Relaxed point defects in InSc3O10Ba6S4Cu4 (Amm2)

Each is one defect in a periodic cell, named by the atoms that it adds and removes. Nearby atoms may have rearranged, and its site needn't be the most stable one. Unless it was free, the lattice is the bulk crystal's, which may come from another functional.

One interstitial In atom (Ba24Cu16In5O40S16Sc12, charge +2, atomic moments summing to 0.7 μB), loosely relaxed in r2SCAN:
113
Lattice="0 -11.7375 0 -11.7375 0 0 -5.8687 2.9344 -13.6536" pbc="T T T"
Ba -14.691 -8.778 -13.641
O -8.933 -5.881 -13.647
Ba -5.951 -5.939 -13.636
Ba -14.625 -2.863 -13.645
Sc -8.851 -5.88 -11.669
Sc -14.718 -5.839 -11.697
In -5.848 -2.968 -11.748
Sc -14.661 0.034 -11.705
Sc -8.795 0.008 -11.719
In -11.739 -8.789 -11.624
In -5.876 -8.818 -11.598
In -11.731 -2.926 -11.616
O -7.329 -1.47 -11.563
O -13.252 -7.285 -11.45
O -7.369 -4.439 -11.472
O -16.101 -1.453 -11.511
O -16.142 -7.301 -11.421
O -7.387 -7.323 -11.405
O -13.249 -4.404 -11.417
O -13.221 -1.428 -11.439
O -10.231 -1.44 -11.421
O -7.357 1.426 -11.37
O -16.098 1.453 -11.369
O -13.221 1.466 -11.372
O -10.238 1.45 -11.405
O -10.275 -7.31 -11.288
O -16.136 -4.419 -11.315
O -10.27 -4.429 -11.325
Ba -8.755 -2.899 -9.756
Ba -5.838 -0.063 -9.758
Ba -14.674 -8.779 -9.663
Ba -5.89 -5.856 -9.681
Ba -11.816 -5.824 -9.678
Ba -14.689 -2.904 -9.694
Ba -11.731 -0.018 -9.703
Ba -8.782 -8.849 -9.649
S -5.807 -8.851 -8.236
S -14.75 -5.803 -8.228
S -5.855 -2.915 -8.17
S -8.753 -0.073 -8.223
S -14.673 -0.032 -8.187
S -11.759 -8.858 -8.141
S -8.827 -5.787 -8.112
S -11.757 -2.924 -8.131
Cu -10.019 -4.027 -7.045
Cu -6.947 1.104 -6.99
Cu -7.084 -7.343 -6.88
Cu -4.459 -7.289 -6.873
Cu -4.382 -4.339 -6.871
Cu -13.386 -4.243 -6.852
Cu -7.279 -4.239 -6.868
Cu -13.263 -1.478 -6.873
Cu -7.274 -1.469 -6.893
Cu -10.268 -1.399 -6.881
Cu -10.344 1.247 -6.948
Cu -13.3 1.377 -6.86
Cu -4.374 1.365 -6.891
Cu -4.389 -1.476 -6.842
In -10.421 -7.232 -6.685
Cu -13.592 -7.125 -6.727
S -8.446 -9.159 -6.096
S -3.028 -8.824 -5.667
S -5.885 -5.806 -5.634
S -12.09 -5.698 -5.569
S -8.766 -2.808 -5.561
S -11.784 -0.013 -5.607
S -2.992 -2.89 -5.538
S -5.774 -0.09 -5.501
Cu -9.421 -8.206 -4.503
Ba -12.087 -8.943 -4.006
Ba -5.899 -8.798 -4.019
Ba -3.031 -5.854 -3.97
Ba -8.671 -5.558 -4.017
Ba -11.753 -2.902 -4.043
Ba -5.845 -2.9 -3.989
Ba -8.817 0.039 -4.016
Ba -2.963 -0.022 -3.995
O -10.216 -7.413 -2.932
O -4.449 -10.253 -2.354
O -10.337 -10.234 -2.293
O -7.382 -10.224 -2.269
O -1.498 -7.376 -2.288
O -7.392 -7.28 -2.304
O -4.444 -7.345 -2.313
O -10.248 -4.401 -2.319
O -4.4 -4.395 -2.282
O -1.445 -4.44 -2.271
O -4.404 -1.459 -2.28
O -1.463 -1.492 -2.34
O -10.278 -1.45 -2.341
O -7.355 -1.423 -2.336
O -1.558 -10.315 -2.19
O -7.305 -4.328 -2.219
Sc -11.728 -5.9 -2.142
Sc -8.825 -8.799 -1.99
Sc -3.022 -8.815 -1.957
Sc -5.879 -5.866 -1.982
Sc -8.805 -2.861 -1.995
Sc -2.928 -2.932 -2.02
Sc -11.75 -0.017 -1.987
Sc -5.886 0.019 -2.013
O -11.571 -6.057 -0.194
O -5.863 -11.713 -0.063
Ba -2.928 -5.867 -0.052
Ba -11.732 -2.956 -0.069
Ba -5.918 -8.79 0
O -8.939 -8.676 -0.033
O -5.828 -5.9 -0.047
Ba -5.852 -2.918 -0.041
O -2.934 -2.899 -0.048
O -8.807 -2.837 -0.031
O -11.734 -0.073 -0.043
Ba -2.945 -0.017 -0.023

O in place of one Ba atom (Ba23Cu16In4O41S16Sc12, charge -2), loosely relaxed in r2SCAN:
112
Lattice="0 -11.7375 0 -11.7375 0 0 -5.8687 2.9344 -13.6536" pbc="T T T"
Ba -8.798 -8.786 -13.649
Ba -14.673 -2.856 -13.599
Ba -17.562 0.027 -13.629
Ba -11.782 0.033 -13.624
O -8.809 0.036 -13.636
Ba -14.669 -8.791 -13.482
Sc -14.676 -5.862 -11.674
Sc -8.796 -5.851 -11.666
In -11.754 -8.768 -11.601
In -5.85 -8.767 -11.602
O -16.191 -7.205 -11.606
O -13.152 -7.203 -11.615
In -11.723 -2.924 -11.605
In -5.883 -2.932 -11.607
Sc -8.805 0.032 -11.634
Sc -14.669 0.08 -11.594
O -16.202 1.415 -11.643
O -13.14 1.416 -11.631
O -16.132 -1.453 -11.499
O -13.21 -1.451 -11.484
O -10.228 -7.297 -11.326
O -7.371 -7.298 -11.317
O -16.107 -4.385 -11.286
O -13.239 -4.381 -11.303
O -10.24 -4.412 -11.342
O -7.361 -4.417 -11.32
O -10.252 -1.412 -11.322
O -7.355 -1.416 -11.338
O -10.243 1.477 -11.29
O -7.365 1.477 -11.303
Ba -11.78 -5.885 -9.669
Ba -5.773 0.071 -9.676
Ba -8.8 -8.778 -9.59
Ba -5.822 -5.894 -9.623
Ba -14.671 -2.875 -9.644
Ba -8.801 -2.907 -9.615
Ba -11.833 0.071 -9.649
O -14.686 -0.126 -9.407
S -11.708 -8.799 -8.056
S -14.704 -5.806 -8.066
S -8.815 -5.824 -8.103
S -11.742 -2.91 -8.104
S -5.865 -2.869 -8.109
S -8.79 0.015 -8.121
S -5.877 -8.742 -8.045
S -14.616 0.064 -7.774
Cu -13.608 -9.7 -7.171
Cu -3.901 -7.746 -7.244
Cu -4.487 -10.22 -6.86
Cu -13.132 -7.193 -6.935
Cu -10.264 -7.261 -6.814
Cu -7.333 -7.246 -6.802
Cu -13.195 -4.364 -6.814
Cu -10.272 -4.375 -6.836
Cu -7.338 -4.366 -6.788
Cu -4.489 -4.392 -6.818
Cu -13.073 -1.466 -6.758
Cu -10.251 -1.417 -6.784
Cu -7.34 -1.417 -6.822
Cu -10.284 1.397 -6.805
Cu -7.339 1.425 -6.804
Cu -4.475 -1.518 -6.737
S -8.806 -8.788 -5.58
S -8.807 -2.902 -5.566
S -11.733 -5.826 -5.537
S -5.942 -5.769 -5.509
S -2.93 -2.911 -5.543
S -11.663 -0.042 -5.473
S -5.881 0.014 -5.506
S -2.975 -8.79 -5.375
Ba -11.738 -8.804 -4.047
Ba -5.883 -8.753 -4.031
Ba -8.806 -5.825 -3.987
Ba -2.962 -5.841 -4.045
Ba -11.72 -2.92 -3.972
Ba -5.885 -2.916 -3.969
Ba -2.913 0.018 -4.004
Ba -8.8 0.019 -3.943
O -10.286 -7.323 -2.352
O -10.276 -10.229 -2.276
O -7.322 -10.218 -2.273
O -4.395 -10.238 -2.325
O -1.472 -10.244 -2.32
O -7.339 -7.306 -2.33
O -4.397 -7.312 -2.317
O -1.481 -7.317 -2.344
O -10.275 -4.381 -2.264
O -7.337 -4.374 -2.256
O -4.393 -4.38 -2.289
O -1.488 -4.394 -2.295
O -10.273 -1.454 -2.26
O -1.473 -1.456 -2.308
O -7.326 -1.448 -2.274
O -4.381 -1.443 -2.318
Sc -8.808 -8.761 -1.988
Sc -2.933 -8.782 -2.023
Sc -11.746 -5.865 -2.009
Sc -5.871 -5.849 -2.008
Sc -8.802 -2.902 -1.951
Sc -2.934 -2.91 -1.978
Sc -11.737 0.02 -2.002
Sc -5.857 0.029 -1.999
O -5.746 -11.706 -0.059
O -0.117 -11.701 -0.06
O -5.822 -5.904 -0.052
O -0.053 -5.925 -0.055
Ba -11.712 -8.81 -0.024
Ba -5.895 -8.8 -0.028
O -2.926 -8.777 -0.016
O -8.812 -8.649 -0.019
Ba -2.936 -5.843 -0.044
O -8.797 -2.939 -0.001

O in place of one Ba atom (Ba23Cu16In4O41S16Sc12, charge -4), relaxed in r2SCAN:
112
Lattice="0 -11.7375 0 -11.7375 0 0 -5.8687 2.9344 -13.6536" pbc="T T T"
O -11.714 -2.949 -13.65
Ba -8.851 -8.812 -13.568
Ba -11.777 -5.923 -13.592
O -8.843 -5.927 -13.646
O -14.893 -0.28 -13.635
O -8.784 0.004 -13.634
Ba -14.67 -2.864 -13.478
Ba -17.529 0.018 -13.548
O -13.252 1.457 -12.721
Sc -14.704 -5.881 -11.661
In -12.013 -8.977 -11.597
In -5.864 -8.775 -11.596
O -16.256 -7.172 -11.592
O -13.201 -7.22 -11.602
Sc -8.858 -5.918 -11.634
Sc -8.805 0.007 -11.634
Sc -14.468 0.315 -11.606
O -16.194 1.429 -11.601
In -11.736 -2.926 -11.546
In -5.842 -2.899 -11.535
O -7.37 -4.429 -11.38
O -10.291 -7.364 -11.263
O -7.41 -7.33 -11.265
O -10.275 -4.461 -11.294
O -13.264 -4.371 -11.306
O -10.177 -1.504 -11.332
O -7.335 -1.416 -11.301
O -13.153 -1.345 -11.294
O -10.319 1.393 -11.326
O -7.395 1.475 -11.302
O -16.102 -4.377 -11.243
O -16.079 -1.415 -11.231
O -13.347 1.569 -10.234
Ba -8.891 -8.815 -9.581
Ba -11.834 -5.994 -9.629
Ba -5.83 -5.91 -9.63
Ba -8.783 -2.961 -9.6
Ba -14.66 -2.846 -9.561
Ba -5.748 0.096 -9.61
Ba -11.64 -0.076 -9.459
Cu -13.726 -9.742 -8.414
S -8.775 -5.849 -8.093
S -11.713 -2.982 -8.052
S -5.897 -2.969 -8.104
S -8.744 -0.013 -8.076
S -5.912 -8.796 -8.009
S -14.674 -5.827 -8.041
S -11.656 -8.725 -7.81
S -14.759 -0.082 -7.777
Cu -4.029 -9.833 -7.073
Cu -13.619 -7.694 -7.08
Cu -7.383 -7.312 -6.792
Cu -4.41 -7.3 -6.845
Cu -10.245 -7.146 -6.76
Cu -13.171 -4.455 -6.762
Cu -10.282 -4.447 -6.796
Cu -7.294 -4.431 -6.78
Cu -4.417 -4.371 -6.794
Cu -7.326 -1.483 -6.783
Cu -4.608 -1.504 -6.775
Cu -13.089 -1.471 -6.732
Cu -10.16 -1.495 -6.714
Cu -10.236 1.389 -6.716
Cu -7.333 1.446 -6.746
S -8.795 -8.794 -5.486
S -5.88 -5.846 -5.502
S -8.767 -2.982 -5.534
S -2.94 -2.958 -5.509
S -11.615 -0.099 -5.472
S -11.703 -5.781 -5.423
S -5.989 -0.058 -5.433
S -3.035 -8.683 -5.314
Ba -11.769 -8.795 -4.096
Ba -2.953 0.019 -4.118
Ba -5.904 -8.802 -4.006
Ba -8.794 -5.84 -3.963
Ba -2.933 -5.843 -3.984
Ba -11.71 -2.924 -3.966
Ba -5.885 -2.93 -3.946
Ba -8.803 -0.022 -3.914
O -4.404 -10.257 -2.421
O -1.496 -10.248 -2.377
O -10.304 -7.331 -2.353
O -1.497 -1.453 -2.35
O -10.312 -10.23 -2.295
O -7.343 -7.326 -2.297
O -4.408 -7.331 -2.251
O -10.27 -4.403 -2.336
O -4.383 -4.412 -2.27
O -1.467 -4.396 -2.252
O -4.387 -1.472 -2.284
O -7.361 -10.242 -2.213
O -1.485 -7.325 -2.226
O -7.323 -4.402 -2.243
O -10.288 -1.461 -2.19
O -7.336 -1.479 -2.236
Sc -8.835 -8.751 -1.994
Sc -2.965 -8.821 -2.016
Sc -11.72 -5.853 -1.983
Sc -5.875 -5.891 -1.958
Sc -2.908 -2.915 -1.982
Sc -11.798 0.017 -2.017
Sc -5.851 0.022 -1.954
Sc -8.818 -2.95 -1.886
O -0.149 -11.669 -0.063
O -5.574 -11.501 -0.055
Ba -5.788 -3.009 -0.09
Ba -8.952 -11.595 -0.044
Ba -0.03 -8.782 -0.017
O -8.875 -8.669 -0.014
O -11.701 -5.862 -0.004
Ba -2.909 -5.89 -0.001

O in place of one Ba atom (Ba23Cu16In4O41S16Sc12, charge -3, atomic moments summing to 0.8 μB), relaxed in r2SCAN:
112
Lattice="0 -11.7375 0 -11.7375 0 0 -5.8687 2.9344 -13.6536" pbc="T T T"
Ba -14.671 -2.833 -13.604
Ba -17.552 0.019 -13.636
Ba -11.794 0.026 -13.627
O -8.812 0.044 -13.627
Ba -14.672 -8.796 -13.494
Sc -14.679 -5.851 -11.663
Sc -8.796 -5.856 -11.668
O -16.21 1.437 -11.717
O -13.142 1.44 -11.704
In -11.752 -8.766 -11.62
In -5.856 -8.763 -11.62
O -16.19 -7.202 -11.593
O -13.154 -7.199 -11.605
In -11.716 -2.927 -11.619
In -5.89 -2.936 -11.621
O -16.158 -1.462 -11.643
O -13.19 -1.459 -11.627
Sc -8.808 0.033 -11.614
Sc -14.674 0.084 -11.618
O -10.229 -7.299 -11.315
O -7.372 -7.3 -11.302
O -16.109 -4.379 -11.264
O -13.236 -4.377 -11.287
O -10.237 -4.417 -11.334
O -7.363 -4.422 -11.31
O -10.254 -1.412 -11.304
O -7.357 -1.417 -11.326
O -10.253 1.476 -11.275
O -7.361 1.478 -11.288
Ba -11.79 -5.884 -9.671
Ba -14.671 -2.79 -9.653
Ba -5.649 0.085 -9.677
Ba -8.803 -8.796 -9.588
Ba -5.808 -5.895 -9.617
Ba -8.802 -2.896 -9.616
O -14.69 -0.175 -9.643
Ba -11.976 0.09 -9.644
S -14.697 -5.817 -8.068
S -8.822 -5.832 -8.098
S -11.734 -2.918 -8.087
S -5.876 -2.886 -8.091
S -8.788 0.016 -8.114
S -11.726 -8.811 -8.024
S -5.871 -8.749 -8.023
S -14.617 0.015 -7.403
Cu -3.886 -7.755 -7.204
Cu -13.631 -9.671 -7.108
Cu -13.13 -7.176 -6.935
Cu -4.522 -10.2 -6.8
Cu -10.269 -7.273 -6.81
Cu -7.328 -7.242 -6.807
Cu -10.267 -4.375 -6.829
Cu -7.342 -4.369 -6.789
Cu -4.42 -4.372 -6.799
Cu -13.21 -4.345 -6.808
Cu -10.237 -1.406 -6.772
Cu -7.332 -1.389 -6.822
Cu -10.292 1.374 -6.809
Cu -7.333 1.414 -6.8
Cu -12.991 -1.494 -6.711
Cu -4.548 -1.535 -6.729
S -8.802 -8.783 -5.583
S -8.801 -2.908 -5.552
S -11.733 -5.827 -5.536
S -5.928 -5.771 -5.523
S -2.932 -2.954 -5.491
S -11.606 -0.047 -5.404
S -5.929 0.018 -5.439
S -2.978 -8.733 -5.308
Ba -11.732 -8.797 -4.056
Ba -5.896 -8.75 -4.031
Ba -8.804 -5.834 -3.999
Ba -2.957 -5.834 -4.04
Ba -11.727 -2.932 -3.962
Ba -5.877 -2.924 -3.97
Ba -2.915 0.012 -4.046
Ba -8.794 0.034 -3.936
O -10.285 -7.327 -2.363
O -1.481 -7.321 -2.353
O -10.276 -10.223 -2.259
O -4.395 -10.235 -2.341
O -1.471 -10.243 -2.341
O -7.341 -7.307 -2.335
O -4.396 -7.313 -2.326
O -10.278 -4.397 -2.282
O -7.331 -4.385 -2.279
O -4.39 -4.383 -2.276
O -1.489 -4.398 -2.274
O -1.476 -1.458 -2.309
O -10.277 -1.45 -2.271
O -7.318 -1.443 -2.286
O -4.377 -1.444 -2.319
O -7.324 -10.211 -2.249
Sc -8.81 -8.754 -1.982
Sc -2.933 -8.785 -2.043
Sc -11.749 -5.876 -2.018
Sc -5.866 -5.855 -2.015
Sc -8.8 -2.903 -1.995
Sc -2.935 -2.908 -1.975
Sc -11.742 0.02 -2.021
Sc -5.849 0.032 -2.018
O -5.717 -11.681 -0.078
O -0.146 -11.673 -0.08
O -0.085 -5.974 -0.07
O -5.786 -5.945 -0.067
Ba -2.936 -5.84 -0.052
O -8.798 -2.935 -0.073
Ba -2.93 -11.724 -0.021
Ba -11.717 -8.815 -0.031
Ba -5.893 -8.803 -0.035
O -2.925 -8.784 -0.023
O -8.817 -8.633 -0.012

O in place of one Ba atom (Ba23Cu16In4O41S16Sc12, charge -5, atomic moments summing to 0.7 μB), relaxed in r2SCAN:
112
Lattice="0 -11.7375 0 -11.7375 0 0 -5.8687 2.9344 -13.6536" pbc="T T T"
Ba -8.829 -8.804 -13.594
Ba -11.782 -5.894 -13.59
O -8.867 -5.901 -13.648
Ba -5.903 -5.829 -13.646
O -11.702 -2.954 -13.643
O -5.866 -2.896 -13.646
O -14.926 -0.286 -13.612
O -8.797 -0.008 -13.622
Ba -14.684 -2.88 -13.511
Ba -5.823 0.033 -13.516
O -13.242 1.447 -12.732
Sc -14.71 -5.873 -11.665
In -11.988 -8.966 -11.636
In -5.866 -8.755 -11.576
O -16.249 -7.168 -11.568
O -13.222 -7.237 -11.579
Sc -8.883 -5.891 -11.63
Sc -8.831 0.018 -11.61
Sc -14.482 0.294 -11.63
O -16.186 1.455 -11.564
In -11.749 -2.904 -11.523
In -5.867 -2.871 -11.52
O -7.4 -4.395 -11.382
O -10.307 -7.337 -11.257
O -7.411 -7.293 -11.312
O -10.305 -4.451 -11.269
O -16.13 -4.372 -11.312
O -13.269 -4.375 -11.319
O -10.208 -1.472 -11.301
O -7.346 -1.38 -11.27
O -13.166 -1.328 -11.276
O -10.34 1.406 -11.302
O -7.392 1.488 -11.321
O -16.103 -1.391 -11.21
O -13.39 1.608 -10.271
Ba -8.858 -8.785 -9.6
Ba -11.879 -6.019 -9.579
Ba -5.86 -5.876 -9.607
Ba -14.687 -2.885 -9.58
Ba -8.812 -2.93 -9.595
Ba -5.724 0.145 -9.55
Ba -11.752 0.034 -9.332
Cu -14.438 -9.053 -9.212
S -8.793 -5.773 -8.109
S -11.709 -2.995 -8.076
S -5.965 -2.967 -8.113
S -8.739 -0.02 -8.087
S -6.077 -8.672 -7.958
S -14.788 -5.686 -7.968
S -11.351 -8.73 -7.785
S -14.752 -0.397 -7.756
Cu -3.976 -7.776 -7.637
Cu -3.34 -10.099 -7.094
Cu -13.382 -8.369 -7.114
Cu -7.475 -7.215 -6.764
Cu -10.191 -7.051 -6.762
Cu -10.29 -4.396 -6.782
Cu -7.302 -4.433 -6.758
Cu -4.705 -1.58 -6.764
Cu -7.369 -1.475 -6.763
Cu -7.384 -10.286 -6.73
Cu -13.179 -4.396 -6.716
Cu -4.494 -4.312 -6.728
Cu -13.08 -1.646 -6.706
Cu -10.181 -1.5 -6.681
Cu -10.093 1.359 -6.681
S -8.788 -2.957 -5.5
S -11.62 -0.106 -5.468
S -8.756 -8.79 -5.358
S -11.685 -5.757 -5.414
S -5.955 -5.773 -5.4
S -2.945 -3.003 -5.367
S -6 -0.066 -5.436
S -2.942 -8.776 -5.282
Ba -11.74 -8.792 -4.077
Ba -5.86 -8.79 -4.075
Ba -2.945 -0.015 -4.102
Ba -2.943 -5.885 -4.047
Ba -8.801 -5.82 -3.933
Ba -11.711 -2.927 -3.927
Ba -5.904 -2.926 -3.915
Ba -8.794 -0.022 -3.897
O -4.394 -10.261 -2.431
O -1.486 -10.257 -2.326
O -10.3 -10.233 -2.281
O -10.296 -7.318 -2.293
O -7.332 -7.325 -2.281
O -4.401 -7.333 -2.274
O -10.277 -4.391 -2.299
O -4.383 -4.422 -2.252
O -4.388 -1.474 -2.254
O -1.487 -1.458 -2.296
O -7.343 -10.237 -2.211
O -1.48 -7.328 -2.221
O -7.333 -4.395 -2.176
O -1.482 -4.412 -2.247
O -10.283 -1.454 -2.165
O -7.34 -1.469 -2.212
Sc -8.813 -8.752 -2.011
Sc -2.959 -8.824 -2.024
Sc -5.871 -5.893 -1.967
Sc -11.735 -5.847 -1.97
Sc -2.914 -2.931 -1.986
Sc -11.788 0.023 -1.998
Sc -5.844 0.035 -1.957
Sc -8.821 -2.938 -1.857
O -5.555 -11.472 -0.06
Ba -5.773 -3.026 -0.07
O -0.124 -11.66 -0.046
Ba -8.949 -11.586 -0.033
O -8.857 -8.687 -0.018
Ba -2.923 -5.885 -0.02

O in place of one Cu atom (Ba24Cu15In4O41S16Sc12, charge -1), loosely relaxed in r2SCAN:
112
Lattice="0 -11.7375 0 -11.7375 0 0 -5.8687 2.9344 -13.6536" pbc="T T T"
Ba -14.673 -8.784 -13.612
Ba -17.586 -5.873 -13.635
Ba -17.591 0.017 -13.639
O -14.638 0.01 -13.649
Sc -14.646 -5.844 -11.678
Sc -8.789 -5.846 -11.686
Sc -14.655 0.017 -11.658
Sc -8.798 0.002 -11.68
In -11.729 -8.781 -11.575
In -5.856 -8.793 -11.588
In -11.722 -2.918 -11.61
In -5.858 -2.93 -11.577
O -16.088 -7.283 -11.457
O -7.363 -7.293 -11.456
O -13.209 -4.4 -11.362
O -10.233 -4.409 -11.354
O -13.213 -1.428 -11.355
O -10.24 -1.43 -11.361
O -16.097 1.443 -11.424
O -7.366 1.44 -11.414
O -10.233 1.46 -11.353
O -13.22 -7.292 -11.318
O -10.226 -7.296 -11.345
O -16.098 -4.414 -11.333
O -7.337 -4.428 -11.316
O -16.11 -1.424 -11.342
O -7.346 -1.43 -11.333
O -13.228 1.472 -11.318
Ba -14.722 -8.757 -9.583
Ba -8.742 -8.785 -9.636
Ba -11.725 -5.853 -9.604
Ba -5.832 -5.917 -9.594
Ba -14.664 -2.925 -9.602
Ba -8.787 -2.933 -9.62
Ba -11.731 0.025 -9.618
Ba -5.86 0.063 -9.627
O -5.776 -8.695 -9.296
S -11.716 -8.794 -8.095
S -8.786 -5.874 -8.062
S -14.612 -5.805 -8.057
S -11.724 -2.908 -8.091
S -5.857 -2.905 -8.08
S -14.668 0.02 -8.08
S -8.856 -0.037 -8.113
S -5.997 -8.932 -7.643
Cu -13.153 -10.272 -6.771
Cu -10.268 -10.229 -6.8
Cu -4.266 -10.238 -6.76
Cu -13.25 -7.351 -6.817
Cu -10.261 -7.368 -6.788
Cu -7.292 -7.208 -6.757
Cu -4.42 -4.463 -6.817
Cu -13.164 -4.356 -6.835
Cu -10.269 -4.371 -6.798
Cu -7.329 -4.361 -6.79
Cu -10.296 -1.492 -6.783
Cu -13.184 -1.435 -6.782
Cu -7.325 -1.449 -6.811
Cu -4.405 -1.432 -6.79
Cu -7.52 1.301 -6.814
S -11.706 -5.861 -5.55
S -2.818 -8.856 -5.477
S -8.812 -8.798 -5.494
S -5.922 -5.758 -5.468
S -8.805 -2.906 -5.534
S -2.922 -2.897 -5.545
S -11.703 0 -5.521
S -5.868 -0.005 -5.51
Ba -5.838 -8.769 -4.053
Ba -2.937 -5.869 -4.081
Ba -11.718 -8.795 -3.989
Ba -8.802 -5.842 -3.995
Ba -11.731 -2.932 -3.993
Ba -5.862 -2.916 -3.999
Ba -8.8 0.008 -3.975
Ba -2.911 0.005 -3.981
O -10.247 -10.259 -2.252
O -4.387 -10.251 -2.289
O -7.313 -10.243 -2.302
O -10.254 -7.321 -2.261
O -7.323 -7.32 -2.309
O -4.386 -7.32 -2.32
O -1.46 -7.323 -2.3
O -10.261 -4.385 -2.26
O -7.333 -4.377 -2.255
O -4.387 -4.387 -2.296
O -1.469 -4.403 -2.306
O -10.255 -1.464 -2.279
O -7.329 -1.45 -2.267
O -4.389 -1.457 -2.257
O -1.453 -1.469 -2.286
O -1.451 -10.26 -2.243
Sc -8.778 -8.787 -2.011
Sc -2.919 -8.788 -2.023
Sc -11.735 -5.86 -1.995
Sc -5.858 -5.852 -2.031
Sc -8.793 -2.918 -1.981
Sc -2.921 -2.932 -2.011
Sc -11.722 0.003 -1.997
Sc -5.857 0.025 -1.995
O -5.85 -5.864 -0.059
Ba -2.927 -5.857 -0.067
O -5.872 -11.706 -0.028
Ba -2.915 -11.724 -0.007
O -8.744 -8.762 -0.019
Ba -5.847 -8.78 -0.047
O -2.945 -8.747 -0.026
O -11.749 -5.865 -0.03
Ba -8.793 -5.849 -0.022
Ba -5.854 -2.913 -0.037
O -2.926 -2.949 -0.019
O -11.73 -0.021 -0.049

O in place of one Cu atom (Ba24Cu15In4O41S16Sc12, charge -3), loosely relaxed in r2SCAN:
112
Lattice="0 -11.7375 0 -11.7375 0 0 -5.8687 2.9344 -13.6536" pbc="T T T"
Ba -8.777 -8.795 -13.583
Ba -11.802 -5.881 -13.556
Ba -14.681 -2.994 -13.554
O -14.625 -0.005 -13.624
Ba -5.853 0.017 -13.559
O -16.123 -7.309 -12.81
Sc -14.932 -6.124 -11.676
Sc -8.795 -5.854 -11.656
In -11.751 -8.813 -11.577
In -5.651 -8.578 -11.645
In -11.76 -2.959 -11.582
In -5.889 -2.947 -11.581
Sc -14.662 0.017 -11.628
Sc -8.756 0.041 -11.646
O -13.282 -7.372 -11.354
O -10.255 -7.309 -11.36
O -7.336 -7.271 -11.355
O -16.177 -4.468 -11.364
O -16.118 -1.451 -11.362
O -10.244 -1.439 -11.392
O -13.254 -4.442 -11.299
O -10.262 -4.433 -11.304
O -7.411 -4.386 -11.296
O -13.233 -1.456 -11.314
O -7.347 -1.421 -11.313
O -13.182 1.396 -11.292
O -16.078 1.478 -11.335
O -10.227 1.455 -11.337
O -7.321 1.479 -11.288
O -16.099 -7.283 -10.329
Ba -8.729 -8.78 -9.624
Ba -11.823 -5.88 -9.619
Ba -14.687 -3.014 -9.616
Ba -8.816 -2.923 -9.612
Ba -11.721 -0.017 -9.607
Ba -5.85 0.073 -9.608
Ba -5.95 -5.811 -9.354
Ba -14.616 -8.867 -9.346
S -11.684 -2.884 -8.068
S -8.837 -0.043 -8.096
S -11.675 -8.818 -8.041
S -8.877 -5.86 -8.017
S -5.891 -2.874 -8.03
S -14.662 -0.068 -8.023
S -6.015 -8.948 -7.86
S -14.516 -5.712 -7.845
Cu -10.225 -10.275 -6.777
Cu -10.311 -7.334 -6.768
Cu -10.313 -4.389 -6.785
Cu -13.073 -4.26 -6.791
Cu -13.205 -1.515 -6.793
Cu -10.237 -1.456 -6.773
Cu -4.412 -1.482 -6.775
Cu -7.346 -1.417 -6.783
Cu -7.483 1.353 -6.806
Cu -13.175 -7.331 -6.723
Cu -7.38 -7.333 -6.741
Cu -4.415 -4.378 -6.741
Cu -7.456 -4.308 -6.691
Cu -13.089 1.371 -6.701
Cu -4.393 1.447 -6.737
S -2.806 -8.922 -5.539
S -8.853 -8.811 -5.464
S -5.997 -5.744 -5.531
S -8.841 -2.885 -5.475
S -11.686 -0.046 -5.503
S -11.701 -5.855 -5.432
S -2.933 -2.894 -5.446
S -5.878 -0.042 -5.448
Ba -5.846 -8.793 -4.089
Ba -2.966 -5.892 -4.095
Ba -11.733 -8.824 -3.958
Ba -8.825 -5.86 -3.972
Ba -11.719 -2.929 -3.966
Ba -5.873 -2.934 -3.973
Ba -2.924 0.009 -3.986
Ba -8.814 0.002 -3.941
O -7.321 -7.335 -2.414
O -1.47 -1.483 -2.388
O -10.271 -10.277 -2.265
O -7.32 -10.275 -2.281
O -4.401 -10.261 -2.308
O -4.403 -7.33 -2.346
O -1.5 -7.321 -2.325
O -1.491 -4.41 -2.318
O -7.323 -1.488 -2.279
O -1.479 -10.268 -2.214
O -10.285 -7.329 -2.231
O -10.276 -4.39 -2.247
O -7.337 -4.404 -2.248
O -4.399 -4.403 -2.233
O -10.256 -1.483 -2.222
O -4.388 -1.474 -2.248
Sc -8.776 -8.786 -1.962
Sc -2.968 -8.797 -2.009
Sc -5.886 -5.894 -2.017
Sc -11.753 -5.847 -2.009
Sc -8.798 -2.963 -1.96
Sc -2.912 -2.926 -2.01
Sc -5.84 0.009 -2.007
Sc -11.756 -0.027 -1.931
Ba -0.107 -8.695 -0.134
Ba -8.686 -0.094 -0.112
O -2.971 -8.736 -0.006
O -8.539 -8.551 -0.04
O -5.878 -5.918 -0.043
O -0.083 -5.851 -0.037
Ba -2.96 -5.836 -0.033
Ba -5.841 -2.957 -0.01
O -2.885 -2.913 0.001
O -0.295 -0.306 -0.038
O -5.852 -0.03 -0.035
